Relaxed structures from a DFT study of antisite disorder in Al3Lu (Pm-3m); long-range order parameter 0.74, where 1 is ordered and 0 random

They can include metastable forms, forms that only their symmetry keeps from distorting, and reference structures, such as a clean host or a free molecule. Many lattices were held, and may come from another functional. Learned potentials proposed many of the starting structures, and made any amorphous part.

A periodic cell (156 Al and 52 Lu atoms), relaxed in PBEsol with the lattice free:
208
Lattice="0.0212 -12.549 -8.482 -0.043 -8.3656 12.7226 -16.7927 -0.007 0.0532" pbc="T T T"
Lu -12.649 -12.572 -8.382
Lu -8.221 -10.64 -6.647
Al -16.285 -10.505 -6.457
Al -4.856 -10.505 -6.513
Al -6.367 -12.889 -6.351
Al -14.676 -12.652 -6.301
Al -10.478 -12.562 -6.295
Al -12.607 -10.435 -6.345
Lu -2.133 -11.561 -6.215
Al -0.42 -9.017 -4.551
Al -10.304 -10.644 -4.385
Lu -4.1 -8.445 -4.436
Lu -8.412 -8.298 -4.367
Al -2.095 -14.523 -4.289
Al -6.502 -10.488 -4.342
Al -1.777 -6.49 -4.308
Al -6.393 -14.703 -4.179
Al -8.377 -12.604 -4.25
Lu -12.644 -12.492 -4.17
Lu -4.311 -12.535 -4.235
Al -14.696 -14.597 -4.148
Al -10.464 -14.589 -4.097
Lu -16.692 -12.407 -4.056
Al -14.645 -10.141 -4.101
Lu -12.288 -8.427 -4.095
Lu -15.083 -6.817 -3.925
Al -2.219 -10.567 -3.423
Al -3.945 -6.191 -2.307
Al -10.151 -9.105 -2.167
Al -6.213 -4.353 -2.179
Al -2.103 -16.703 -2.134
Al -16.763 -14.652 -2.074
Al -4.241 -14.659 -2.138
Al -8.466 -14.62 -2.075
Al -6.444 -12.766 -2.14
Al -2.163 -12.809 -2.059
Al -10.374 -12.491 -2.097
Al -2.056 -8.222 -2.125
Lu -6.585 -7.448 -2.056
Lu -9.759 -6.265 -2.065
Al -2.129 -4.055 -2.109
Al -10.422 -3.446 -2.072
Al -10.531 -16.736 -1.979
Al -12.583 -14.681 -2.008
Al -14.634 -12.52 -2.01
Al -8.037 -10.594 -2.008
Lu -4.856 -10.279 -2.041
Al -16.543 -10.223 -2.027
Al -12.748 -6.263 -1.98
Al -0.228 -6.079 -1.986
Al -14.722 -4.247 -2.036
Al -12.529 -10.528 -1.934
Al -14.288 -8.452 -1.628
Al -11.828 -8.217 -0.352
Lu -2.123 -10.423 -0.243
Al -6.185 -2.227 -0.059
Lu -8.377 -16.742 0.037
Lu -4.226 -16.716 -0.048
Lu -0.018 -16.725 -0.034
Al -14.644 -14.715 0.033
Al -10.495 -14.691 0.026
Al -6.409 -14.65 -0.005
Al -2.107 -14.649 0.045
Lu -4.315 -12.665 0.044
Lu -16.735 -12.615 0.041
Al -8.413 -12.629 0.042
Lu -4.19 -4.268 0.035
Al -2.143 -2.021 0.046
Al -12.554 -16.747 0.132
Lu -12.599 -12.613 0.075
Lu -16.727 -8.237 0.101
Lu -4.313 -8.121 0.142
Al -14.619 -6.228 0.115
Al -2.076 -6.222 0.076
Lu -12.518 -4.131 0.082
Lu -8.446 -4.125 0.081
Lu -0.04 -4.086 0.098
Al -14.703 -2.108 0.083
Al -8.179 -0.438 0.054
Al -10.469 -10.593 0.168
Al -14.615 -10.436 0.169
Lu -8.545 -8.305 0.241
Al -6.417 -10.444 0.335
Al -10.491 -2.011 0.35
Al -6.429 -6.171 0.508
Al -10.495 -6.137 0.676
Al -4.205 -18.821 2.019
Al -0.015 -18.807 2.032
Al -2.114 -16.736 2.039
Al -12.481 -18.854 2.132
Al -14.668 -16.738 2.106
Al -10.516 -16.725 2.098
Al -6.312 -16.707 2.088
Al -16.8 -14.665 2.145
Al -12.602 -14.713 2.096
Al -8.418 -14.674 2.112
Al -4.2 -14.675 2.109
Al -10.45 -12.639 2.117
Al -6.383 -12.595 2.108
Al -2.106 -12.512 2.075
Al -12.664 -10.396 2.12
Al -4.191 -10.429 2.081
Al -0.031 -10.449 2.064
Al -2.126 -8.352 2.106
Al -14.617 -8.346 2.107
Al -4.131 -2.05 2.112
Al -8.424 -18.832 2.175
Al -14.706 -12.567 2.155
Al -8.407 -10.513 2.161
Al -10.675 -8.312 2.245
Al -12.692 -6.256 2.204
Al -0.021 -6.206 2.154
Al -2.13 -4.151 2.163
Al -14.689 -4.102 2.196
Al -0.12 -1.938 2.169
Al -6.359 -8.357 2.274
Al -4.233 -6.208 2.278
Al -6.339 -4.064 2.25
Al -12.598 -2.084 2.258
Al -8.398 -6.081 2.449
Al -10.476 -4.072 2.404
Al -8.48 -2.126 2.374
Al -6.344 -18.76 3.897
Al -2.11 -18.823 3.851
Al -8.447 -16.774 4.097
Al -10.513 -18.876 4.17
Al -14.648 -18.809 4.153
Lu -16.806 -16.782 4.213
Lu -4.171 -16.778 4.159
Lu -12.618 -16.725 4.207
Al -14.743 -14.697 4.249
Al -10.465 -14.725 4.23
Al -6.301 -14.7 4.167
Al -2.09 -14.645 4.154
Lu -16.784 -12.552 4.243
Lu -8.362 -12.605 4.237
Lu -4.207 -12.541 4.169
Al -2.123 -10.476 4.238
Lu -10.533 -10.437 4.247
Lu -0.084 -8.359 4.18
Al -14.755 -6.234 4.195
Lu -0.027 -4.13 4.23
Lu -12.696 -12.672 4.263
Al -14.693 -10.455 4.276
Al -6.326 -10.471 4.256
Lu -4.222 -8.392 4.267
Lu -12.667 -8.287 4.332
Al -2.143 -6.241 4.253
Lu -4.204 -4.133 4.288
Lu -8.375 -8.316 4.358
Al -10.499 -6.199 4.36
Al -6.342 -6.192 4.355
Lu -12.648 -4.154 4.358
Al -8.472 -4.152 4.501
Al -8.346 -14.73 6.146
Al -10.458 -16.888 6.174
Al -2.104 -16.693 6.187
Al -6.373 -16.631 6.184
Al -4.125 -14.626 6.267
Al -6.229 -12.552 6.345
Al -2.109 -12.579 6.306
Al -10.525 -12.543 6.299
Al -0.051 -10.474 6.343
Al -0.183 -6.25 6.342
Al -14.658 -16.759 6.368
Al -16.785 -14.706 6.361
Al -12.799 -14.716 6.428
Al -12.695 -10.539 6.413
Al -8.312 -10.504 6.422
Al -4.202 -10.542 6.4
Al -6.314 -8.397 6.433
Al -2.142 -8.376 6.351
Lu -14.753 -8.182 6.448
Al -4.226 -6.278 6.363
Al -6.376 -4.225 6.361
Al -14.736 -12.642 6.475
Al -10.465 -8.292 6.465
Al -8.421 -6.259 6.473
Al -14.673 -4.248 6.479
Al -12.527 -6.179 6.565
Al -10.5 -14.692 7.864
Al -6.112 -14.551 8.155
Al -10.415 -10.449 8.235
Al -3.945 -12.654 8.375
Al -6.156 -10.673 8.447
Al -8.262 -8.411 8.422
Al -2.15 -6.261 8.441
Lu -8.432 -12.712 8.455
Lu -0.064 -12.508 8.488
Al -14.71 -10.511 8.53
Al -2.188 -10.501 8.456
Lu -4.233 -8.364 8.463
Lu -0.12 -8.394 8.528
Al -6.352 -6.289 8.481
Lu -12.527 -12.652 8.597
Lu -12.581 -8.426 8.558
Al -10.468 -6.289 8.575
Al -14.627 -6.21 8.632
Al -4.284 -10.552 10.543
Al -8.039 -10.547 10.513
Al -2.198 -8.452 10.565
Al -14.73 -8.355 10.607
Al -6.443 -8.341 10.556
Al -16.787 -10.476 10.673
Al -12.833 -10.448 10.687
Lu -10.238 -8.624 10.66
Lu -16.807 -8.343 12.676
Lu -4.307 -8.35 12.654

A periodic cell (156 Al and 52 Lu atoms), relaxed in PBEsol with the lattice free:
208
Lattice="-12.6981 -8.4399 -4.1379 -8.4887 4.1851 12.5546 -4.1754 12.6066 -8.3408" pbc="T T T"
Al -14.714 4.169 -10.478
Al -12.594 6.27 -10.43
Lu -16.775 4.155 -8.364
Al -14.672 6.25 -8.398
Al -8.406 8.367 -8.384
Al -6.306 10.454 -8.356
Al -14.719 2.128 -8.313
Lu -12.578 4.193 -8.345
Al -10.496 6.368 -8.305
Lu -12.676 8.4 -8.34
Al -8.327 10.367 -6.361
Al -4.114 10.571 -6.37
Al -14.803 -0.009 -6.315
Al -16.77 2.064 -6.321
Al -12.591 2.089 -6.266
Al -14.688 4.224 -6.273
Al -8.46 6.349 -6.294
Al -6.428 8.351 -6.295
Al -10.492 8.46 -6.308
Al -6.266 12.715 -6.286
Lu -12.678 -2.137 -6.235
Lu -10.246 0.045 -6.229
Al -8.329 2.186 -6.214
Al -19.073 3.796 -6.177
Al -10.508 4.208 -6.221
Al -16.585 6.269 -6.216
Al -12.608 6.291 -6.232
Al -14.724 8.387 -6.199
Al -14.759 2.133 -4.508
Al -6.217 10.538 -4.54
Al -18.995 6.147 -4.265
Al -8.602 8.256 -4.33
Lu -4.185 8.47 -4.323
Al -10.48 -2.127 -4.159
Lu -16.864 4.122 -4.171
Lu -4.371 4.169 -4.158
Lu -12.691 -4.344 -4.133
Lu -16.963 0.061 -4.091
Lu -12.691 0.075 -4.102
Al -10.396 2.103 -4.114
Al -6.406 2.08 -4.138
Lu -12.624 4.152 -4.128
Lu -8.415 4.266 -4.114
Al -14.725 6.246 -4.086
Al -10.554 6.28 -4.133
Al -6.41 6.429 -4.128
Lu -16.854 8.314 -4.108
Lu -12.641 8.366 -4.142
Al -14.78 10.467 -4.089
Lu -8.365 12.457 -4.14
Al -8.335 0.011 -4.019
Al -10.466 10.4 -4.043
Al -14.773 -2.066 -3.853
Al -19.28 2.154 -3.949
Al -12.411 -2.105 -2.152
Al -8.45 -2.133 -2.153
Al -10.456 -0.059 -2.151
Al -2.132 4.168 -2.168
Lu -6.635 8.822 -2.238
Al -12.7 -6.377 -2.078
Al -10.512 -4.26 -2.143
Al -6.398 -0.015 -2.081
Al -8.433 2.12 -2.057
Al -4.28 2.107 -2.088
Al -14.769 4.104 -2.071
Al -19.11 4.25 -2.059
Al -16.853 6.218 -2.06
Al -8.461 6.379 -2.057
Al -4.259 6.406 -2.128
Al -18.995 8.305 -2.072
Al -10.476 8.304 -2.071
Al -16.87 10.461 -2.07
Al -14.83 -4.395 -2
Al -17.038 -2.074 -1.989
Al -17.338 2.137 -2.023
Al -12.184 2.107 -2.039
Al -6.364 4.218 -2.018
Al -10.502 4.263 -2.026
Al -21.121 6.241 -2.041
Al -12.68 6.246 -2.025
Al -14.732 8.383 -2.016
Al -10.556 12.746 -2.018
Lu -14.731 0.872 -1.931
Al -8.505 14.423 -1.925
Lu -12.511 10.647 -1.814
Al -8.854 10.661 -1.722
Lu -14.57 -1.882 -0.254
Al -6.292 -2.196 -0.152
Lu -4.18 -0.006 -0.09
Al -2.127 2.096 -0.077
Lu -12.51 -4.262 -0.028
Al -10.631 -2.05 0.008
Lu -8.489 -0.034 -0.012
Lu -16.833 4.135 0.034
Lu -4.227 4.246 0.005
Al -21.036 4.252 0.042
Al -19.017 6.233 0.034
Al -14.791 6.243 0.021
Al -23.187 6.259 -0.041
Al -6.358 6.397 -0.026
Lu -16.898 8.339 0.028
Lu -21.093 8.396 -0.003
Al -18.987 10.43 -0.012
Lu -17.047 0.094 0.103
Al -12.545 0.293 0.077
Al -10.48 2.114 0.106
Al -6.33 2.106 0.077
Al -19.124 2.184 0.073
Lu -12.704 4.099 0.057
Lu -8.442 4.232 0.098
Al -10.598 6.223 0.113
Lu -12.678 8.282 0.149
Al -14.761 10.498 0.129
Lu -17.028 -4.182 0.2
Lu -8.605 8.355 0.212
Al -8.548 12.628 0.249
Al -10.537 14.587 0.184
Lu -14.8 -6.349 0.434
Al -10.602 10.57 0.425
Al -12.629 12.577 0.39
Al -14.793 2.054 0.63
Al -23.121 4.391 1.991
Al -21.072 6.294 2.024
Al -14.617 -3.903 2.073
Al -8.634 -2.131 2.098
Al -16.552 -2.013 2.097
Al -12.59 -2.048 2.085
Lu -6.326 -0.274 2.084
Al -10.636 0.004 2.109
Al -8.438 2.061 2.125
Al -4.202 2.088 2.147
Al -20.952 2.261 2.087
Al -18.96 4.228 2.12
Al -18.999 8.382 2.102
Al -12.699 14.638 2.111
Al -14.618 -0.109 2.238
Al -18.986 0.303 2.161
Al -10.607 4.127 2.189
Al -6.333 4.242 2.155
Al -14.841 4.273 2.24
Al -12.735 6.23 2.202
Al -16.891 6.267 2.159
Al -8.485 6.268 2.244
Al -14.803 8.339 2.204
Al -6.452 8.347 2.183
Al -16.94 10.49 2.158
Al -19 12.54 2.158
Al -14.841 12.566 2.171
Al -12.637 2.005 2.294
Al -16.978 2.189 2.268
Al -10.652 8.341 2.337
Al -12.736 10.353 2.3
Al -8.508 10.544 2.309
Al -10.439 12.574 2.303
Lu -19.064 -2.267 3.527
Lu -16.802 -4.313 4.092
Lu -21.185 -0.146 4.103
Al -6.288 2.005 4.108
Al -18.914 6.264 4.146
Al -12.619 -0.161 4.216
Lu -16.929 -0.039 4.21
Lu -8.515 -0.025 4.163
Al -14.788 2.011 4.202
Al -10.661 2.001 4.244
Al -18.992 2.169 4.223
Al -16.808 4.18 4.16
Lu -21.107 4.308 4.154
Al -10.697 6.23 4.219
Al -12.799 8.232 4.219
Lu -16.971 8.407 4.198
Al -14.886 10.488 4.198
Lu -12.679 12.59 4.226
Al -14.74 -2.113 4.28
Lu -12.776 4.145 4.279
Lu -8.47 4.088 4.286
Al -14.833 6.323 4.255
Al -6.388 6.301 4.339
Lu -8.463 8.354 4.371
Al -10.616 10.438 4.397
Al -19.043 -4.207 6.165
Al -21.183 -2.202 6.211
Al -16.988 -2.213 6.18
Al -19.084 -0.238 6.233
Al -14.784 -0.064 6.244
Al -12.758 1.937 6.243
Al -10.843 8.156 6.208
Al -12.944 10.354 6.157
Al -10.695 -0.079 6.282
Al -16.86 1.994 6.349
Al -6.424 3.607 6.334
Al -10.737 4.079 6.299
Al -15.06 4.156 6.348
Al -12.828 6.248 6.299
Al -8.901 6.16 6.277
Al -14.865 8.383 6.251
Al -8.616 1.799 6.423
Lu -10.615 10.511 7.91
Lu -8.626 4.058 8.329
Al -19.064 -2.196 8.363
Lu -16.922 -0.158 8.351
Lu -12.779 -0.085 8.392
Al -14.893 2.018 8.415
Al -10.677 1.962 8.381
Lu -12.808 4.122 8.388
Al -10.722 6.237 8.421
Al -10.643 4.119 10.42
Al -12.736 1.985 10.482
Lu -8.488 4.182 12.454

A periodic cell (156 Al and 52 Lu atoms), relaxed in PBEsol with the lattice free:
208
Lattice="-4.2022 12.5759 0.0091 0.0108 -0.0085 -16.8111 -16.8266 -4.1977 0.0087" pbc="T T T"
Al -10.439 2.205 -16.781
Al -16.819 4.179 -16.789
Lu -12.637 4.191 -16.794
Al -14.803 6.171 -16.789
Al -6.345 10.466 -16.777
Lu -4.278 0.086 -16.702
Al -2.024 2.074 -16.712
Lu -20.896 8.375 -16.73
Lu -10.368 8.225 -14.876
Al -8.318 2.155 -14.805
Al -18.871 4.174 -14.765
Al -6.324 4.169 -14.811
Al -10.414 4.276 -14.778
Al -8.241 6.218 -14.823
Al -6.342 8.397 -14.759
Al -8.337 10.416 -14.809
Al -16.753 -2.092 -14.662
Al -8.413 -2.092 -14.743
Al -10.44 -0.028 -14.694
Al -6.391 -0.025 -14.71
Al -2.062 -0.043 -14.748
Al -14.713 0.068 -14.709
Al -16.846 2.122 -14.744
Al -12.58 2.124 -14.681
Al -14.782 4.147 -14.73
Al -2.071 4.127 -14.675
Al -16.819 6.216 -14.719
Al -12.728 6.239 -14.699
Lu -4.224 6.209 -14.707
Al -14.767 8.267 -14.692
Al -4.198 10.458 -14.724
Lu -12.61 -2.176 -14.564
Al -4.2 2.189 -14.598
Al -18.852 8.254 -14.606
Al -8.205 4.219 -12.818
Lu -4.192 -0.105 -12.713
Al -6.474 2.034 -12.687
Al -10.499 6.112 -12.672
Al -6.279 10.451 -12.658
Al -8.36 -0.084 -12.647
Lu -16.771 -0.003 -12.585
Al -14.764 2.115 -12.607
Al -2.109 2.136 -12.645
Lu -10.254 2.17 -12.59
Lu -16.827 4.169 -12.562
Lu -12.722 4.201 -12.585
Al -4.271 4.232 -12.623
Al -6.317 6.22 -12.604
Al -2.089 6.211 -12.558
Al -18.868 6.313 -12.561
Al -14.78 6.294 -12.583
Lu -12.627 8.307 -12.568
Lu -4.11 8.428 -12.602
Lu -8.464 8.454 -12.612
Al -10.61 10.488 -12.646
Lu -4.213 12.539 -12.61
Al -14.714 -2.158 -12.488
Al -10.456 -2.054 -12.538
Lu -12.671 0.089 -12.536
Al -16.788 8.253 -12.535
Al -12.586 -2.166 -10.609
Al -6.347 -0.06 -10.565
Lu -4.334 2.157 -10.641
Lu -8.512 6.107 -10.557
Al -16.845 -2.11 -10.495
Al -8.431 -2.052 -10.527
Al -14.748 -0.004 -10.483
Al -10.469 -0.03 -10.522
Al -2.115 -0.028 -10.516
Al -16.826 2.077 -10.471
Al -12.628 2.133 -10.469
Al -8.208 2.287 -10.492
Al -18.889 4.197 -10.467
Al -14.754 4.205 -10.462
Al -2.088 4.203 -10.523
Al -6.271 4.31 -10.472
Al -4.078 6.237 -10.509
Al -16.834 6.327 -10.495
Al -12.591 6.273 -10.452
Lu -6.272 8.289 -10.472
Al -18.911 8.373 -10.494
Al -14.738 8.372 -10.515
Al -10.557 8.425 -10.455
Al -8.474 10.487 -10.464
Al -4.15 10.488 -10.467
Al -10.619 4.119 -10.39
Al -10.482 -2.097 -8.459
Lu -12.683 -0.045 -8.462
Al -14.724 -2.14 -8.395
Lu -16.775 -0.013 -8.355
Lu -0.008 0.007 -8.39
Lu -8.377 0.055 -8.434
Al -18.868 2.083 -8.368
Al -14.729 2.1 -8.36
Al -10.608 2.088 -8.37
Al -2.115 2.117 -8.42
Lu -16.817 4.205 -8.359
Al -18.892 6.325 -8.387
Al -14.736 6.319 -8.392
Lu -16.791 8.402 -8.389
Lu -12.626 8.383 -8.393
Al -10.565 10.497 -8.391
Lu -4.213 -0.046 -8.334
Al -6.278 2.132 -8.327
Lu -12.706 4.211 -8.345
Lu -4.169 4.257 -8.303
Al -10.59 6.259 -8.291
Al -6.359 6.28 -8.282
Lu -8.53 8.407 -8.261
Lu -4.089 8.391 -8.322
Al -6.286 10.465 -8.335
Lu -8.468 4.148 -8.207
Al -16.809 -2.104 -6.292
Al -14.68 0.004 -6.267
Al -6.352 0.001 -6.3
Al -2.086 0.001 -6.297
Al -16.808 2.099 -6.28
Al -4.171 2.123 -6.299
Al -18.892 4.201 -6.258
Al -6.286 4.217 -6.258
Al -2.065 4.178 -6.286
Al -6.289 8.386 -6.29
Al -8.422 10.473 -6.257
Al -4.188 10.479 -6.286
Al -12.677 -2.153 -6.212
Lu -10.538 -0.068 -6.211
Al -12.653 2.109 -6.225
Al -8.377 2.065 -6.223
Al -14.685 4.172 -6.212
Al -10.651 4.212 -6.181
Al -16.796 6.344 -6.228
Al -12.661 6.302 -6.185
Al -8.42 6.291 -6.235
Al -4.184 6.306 -6.25
Al -18.856 8.386 -6.248
Al -14.7 8.419 -6.191
Al -10.626 8.381 -6.175
Al -12.582 10.441 -6.214
Lu -4.271 0.008 -4.283
Al -14.699 -2.158 -4.199
Lu -16.8 0.012 -4.21
Al -18.905 2.104 -4.184
Al -6.297 2.143 -4.193
Al -2.085 2.1 -4.244
Al -14.695 2.161 -4.177
Al -10.596 2.185 -4.183
Lu -16.836 4.162 -4.218
Al -12.647 4.216 -4.178
Lu -8.412 4.213 -4.234
Lu -4.18 4.224 -4.173
Al -18.853 6.327 -4.205
Al -14.708 6.28 -4.193
Al -10.601 6.293 -4.162
Al -6.31 6.283 -4.172
Al -16.802 8.334 -4.177
Al -12.634 8.329 -4.18
Lu -20.997 8.361 -4.244
Lu -8.378 8.371 -4.201
Lu -4.193 8.381 -4.174
Al -10.548 10.393 -4.168
Al -6.303 10.481 -4.238
Al -10.478 -2.186 -4.082
Lu -12.704 0.003 -4.072
Lu -8.314 0.048 -4.073
Al -12.75 -2.218 -2.176
Al -4.268 2.086 -2.152
Al -12.659 2.245 -2.164
Al -12.608 6.239 -2.225
Al -18.895 8.348 -2.182
Al -14.749 8.251 -2.208
Al -12.484 10.346 -2.18
Al -16.755 -2.111 -2.123
Al -14.774 0.004 -2.096
Al -6.231 -0.023 -2.09
Lu -2.125 0.009 -2.058
Al -10.514 0.239 -2.137
Al -8.425 2.24 -2.051
Al -18.849 4.173 -2.054
Al -14.764 4.208 -2.097
Al -10.52 4.207 -2.124
Al -6.357 4.218 -2.078
Al -2.048 4.156 -2.111
Al -16.83 6.218 -2.121
Al -8.393 6.234 -2.063
Al -4.194 6.291 -2.066
Al -10.507 8.35 -2.101
Al -6.328 8.428 -2.087
Al -4.148 10.504 -2.118
Al -16.831 2.148 -2.038
Al -8.433 10.444 -2.042
Lu -10.526 -2.102 -0.274
Al -10.426 6.211 -0.169
Lu -8.358 0.027 -0.114
Lu -12.657 0.158 -0.073
Lu -4.148 4.086 -0.09
Al -8.377 4.211 -0.05
Al -6.32 6.239 -0.073
Lu -16.879 8.262 -0.053
Al -8.301 8.326 -0.148
Lu -4.205 8.449 -0.066
Al -10.468 10.417 -0.052
Al -14.656 -2.076 -0.032
Lu -16.79 -0.037 0.002
Al -18.883 2.125 -0.011
Al -14.805 2.171 0.007
Al -6.392 2.17 -0.033
Al -18.872 6.2 0.003
Lu -12.651 8.271 -0.039
